Relaxed point defects in Cr3Rh7 (C2/m)

Each is one defect in a periodic cell, named by the atoms that it adds and removes. Nearby atoms may have rearranged, and its site needn't be the most stable one. Unless it was free, the lattice is the bulk crystal's, which may come from another functional.

One Rh vacancy (Cr18Rh41, net moment 0.6 μB), relaxed in r2SCAN:
59
Lattice="-0.0091 3.7695 8.4673 8.5174 3.7695 -0.009 0 11.3086 0" pbc="T T T"
Cr 0 0 0
Cr 4.259 1.885 -0.005
Cr 4.259 9.421 -0.002
Cr 8.514 11.305 -0.006
Rh 2.583 3.772 0.833
Rh 2.587 7.542 0.841
Rh 6.849 9.415 0.841
Rh 2.58 11.307 0.836
Rh 6.854 13.196 0.818
Rh 6.853 5.661 0.861
Rh 0.846 1.887 1.726
Rh 5.1 3.77 1.684
Rh 0.845 5.652 1.687
Rh 5.09 7.543 1.693
Rh 0.845 9.424 1.684
Rh 5.101 11.305 1.684
Cr 3.429 5.633 2.544
Cr 3.39 9.449 2.54
Cr 7.68 11.307 2.528
Cr 3.417 13.188 2.534
Cr 7.694 7.503 2.569
Cr 7.694 15.114 2.568
Rh 1.702 3.761 3.392
Rh 5.96 5.659 3.395
Rh 1.695 7.538 3.388
Rh 5.96 9.421 3.384
Rh 1.703 11.319 3.39
Rh 5.966 13.193 3.371
Rh 4.254 3.77 4.229
Rh 4.247 7.541 4.232
Rh -0.002 9.448 4.233
Rh 8.511 9.4 4.225
Rh 4.261 11.306 4.226
Rh 2.543 5.655 5.087
Rh 6.805 7.528 5.068
Rh 2.548 9.426 5.074
Rh 6.813 11.31 5.07
Rh 2.548 13.189 5.063
Rh 6.806 15.086 5.067
Cr 0.814 3.734 5.89
Cr 5.092 5.66 5.924
Cr 0.828 7.54 5.93
Cr 5.118 9.399 5.918
Cr 0.814 11.345 5.89
Cr 5.079 13.215 5.914
Rh 7.662 16.961 6.732
Rh 3.408 7.543 6.774
Rh 7.664 9.424 6.774
Rh 3.418 11.305 6.765
Rh 7.663 13.195 6.771
Rh 3.408 15.078 6.775
Rh 1.654 5.652 7.64
Rh 5.928 7.541 7.622
Rh 1.659 9.433 7.617
Rh 5.922 11.306 7.617
Rh 1.655 13.187 7.598
Rh 5.925 15.076 7.625
Cr -0.006 7.543 8.464
Cr 4.249 9.427 8.46
